Relaxed structures: Mg2Pt5Au

One point defect at a time was put into Mg2Pt5Au: Pt vacancy (site 2 of 3); Au-on-Pt antisite (site 2 of 3). The perfect cell has 32 atoms. Its lattice was held, and the atoms relaxed.

A neutral Pt vacancy (site 2 of 3) in Mg2Pt5Au (Pbam), 32-atom cell, relaxed in r2SCAN:
31
Lattice="-5.5908 0 -3.9602 5.5908 0 -3.9602 0 -11.1849 0" pbc="T T T"
Au 0.049 -5.636 -5.95
Pt -0.011 -11.179 -5.942
Au 2.777 -11.173 -5.937
Pt 0.029 -8.392 -5.901
Pt 2.795 -8.342 -5.916
Pt 2.82 -5.609 -5.896
Pt -0.02 -2.802 -5.939
Pt 2.77 -2.82 -5.935
Mg 1.367 -9.8 -3.96
Pt 4.266 -9.764 -3.96
Pt -1.456 -9.743 -3.96
Mg -4.206 -9.641 -3.96
Mg -1.527 -6.991 -3.96
Pt 1.431 -7.022 -3.96
Mg 4.278 -7.027 -3.96
Mg -4.159 -4.232 -3.96
Pt -1.454 -4.172 -3.96
Mg 1.412 -4.172 -3.96
Pt 4.244 -4.161 -3.96
Pt -4.224 -1.433 -3.96
Mg -1.398 -1.403 -3.96
Pt 1.35 -1.431 -3.96
Mg 4.189 -1.41 -3.96
Pt -0.011 -11.179 -1.979
Au 2.777 -11.173 -1.983
Pt 0.029 -8.392 -2.019
Pt 2.795 -8.342 -2.005
Au 0.049 -5.636 -1.97
Pt 2.82 -5.609 -2.025
Pt -0.02 -2.802 -1.982
Pt 2.77 -2.82 -1.985

A neutral Pt vacancy (site 2 of 3) in Mg2Pt5Au (Pbam), 32-atom cell, relaxed in PBEsol:
31
Lattice="-5.5614 0 -3.9411 5.5614 0 -3.9411 0 -11.1238 0" pbc="T T T"
Pt -0.009 -11.119 -5.917
Au 2.764 -11.112 -5.915
Pt 0.023 -8.349 -5.867
Pt 2.779 -8.3 -5.88
Au 0.042 -5.6 -5.91
Pt 2.802 -5.577 -5.864
Pt -0.016 -2.783 -5.913
Pt 2.76 -2.805 -5.909
Mg 1.368 -9.752 -3.941
Pt -1.44 -9.693 -3.941
Pt 4.235 -9.709 -3.941
Mg -4.182 -9.587 -3.941
Pt 1.419 -6.982 -3.941
Mg 4.27 -6.981 -3.941
Mg -1.526 -6.95 -3.941
Mg -4.142 -4.228 -3.941
Mg 1.401 -4.151 -3.941
Pt -1.443 -4.145 -3.941
Pt 4.217 -4.138 -3.941
Pt -4.199 -1.426 -3.941
Mg -1.39 -1.393 -3.941
Pt 1.35 -1.422 -3.941
Mg 4.164 -1.398 -3.941
Pt -0.009 -11.119 -1.966
Au 2.764 -11.112 -1.968
Pt 0.023 -8.349 -2.016
Pt 2.779 -8.3 -2.003
Au 0.042 -5.6 -1.972
Pt 2.802 -5.577 -2.019
Pt -0.016 -2.783 -1.969
Pt 2.76 -2.805 -1.973

A neutral Au-on-Pt antisite (site 2 of 3) in Mg2Pt5Au (Pbam), 32-atom cell, relaxed in r2SCAN:
32
Lattice="-5.5908 0 -3.9602 5.5908 0 -3.9602 0 -11.1849 0" pbc="T T T"
Pt -2.759 -8.383 -5.963
Pt 0.03 -8.411 -5.925
Au 0 -5.587 -5.921
Pt 2.805 -5.585 -5.923
Pt -0.033 -2.782 -5.939
Pt 2.762 -2.805 -5.937
Pt -0.001 -0.005 -5.938
Au 2.794 -0.001 -5.934
Mg -4.195 -9.8 -3.96
Pt -1.389 -9.757 -3.96
Mg 1.388 -9.786 -3.96
Pt 4.245 -9.77 -3.96
Au -4.169 -7.01 -3.96
Mg -1.385 -7.007 -3.96
Pt 1.429 -7.028 -3.96
Mg 4.171 -7.003 -3.96
Mg -4.188 -4.152 -3.96
Mg 1.407 -4.178 -3.96
Pt 4.182 -4.154 -3.96
Pt -1.442 -4.149 -3.96
Pt -4.224 -1.429 -3.96
Mg -1.4 -1.403 -3.96
Pt 1.359 -1.433 -3.96
Mg 4.198 -1.409 -3.96
Pt -2.759 -8.383 -1.957
Pt 0.03 -8.411 -1.995
Au 0 -5.587 -1.999
Pt 2.805 -5.585 -1.998
Pt -0.033 -2.782 -1.982
Pt 2.762 -2.805 -1.983
Pt -0.001 -0.005 -1.983
Au 2.794 -0.001 -1.986

A neutral Au-on-Pt antisite (site 2 of 3) in Mg2Pt5Au (Pbam), 32-atom cell, relaxed in PBEsol:
32
Lattice="-5.5614 0 -3.9411 5.5614 0 -3.9411 0 -11.1238 0" pbc="T T T"
Pt 0.024 -8.366 -5.896
Pt 2.812 -8.336 -5.888
Au -0.001 -5.557 -5.893
Pt 2.788 -5.555 -5.895
Pt -0.028 -2.765 -5.911
Pt 2.753 -2.792 -5.909
Pt -0.001 -0.005 -5.91
Au 2.78 -0.002 -5.907
Mg -4.171 -9.746 -3.941
Pt -1.382 -9.704 -3.941
Mg 1.384 -9.737 -3.941
Pt 4.217 -9.715 -3.941
Au -4.15 -6.974 -3.941
Mg -1.381 -6.963 -3.941
Pt 1.418 -6.988 -3.941
Mg 4.155 -6.96 -3.941
Mg 1.396 -4.159 -3.941
Mg -4.168 -4.139 -3.941
Pt -1.431 -4.127 -3.941
Pt 4.161 -4.132 -3.941
Pt -4.198 -1.422 -3.941
Mg -1.393 -1.392 -3.941
Pt 1.358 -1.425 -3.941
Mg 4.174 -1.397 -3.941
Pt 0.024 -8.366 -1.986
Pt 2.812 -8.336 -1.994
Au -0.001 -5.557 -1.989
Pt 2.788 -5.555 -1.988
Pt -0.028 -2.765 -1.972
Pt 2.753 -2.792 -1.973
Pt -0.001 -0.005 -1.972
Au 2.78 -0.002 -1.975
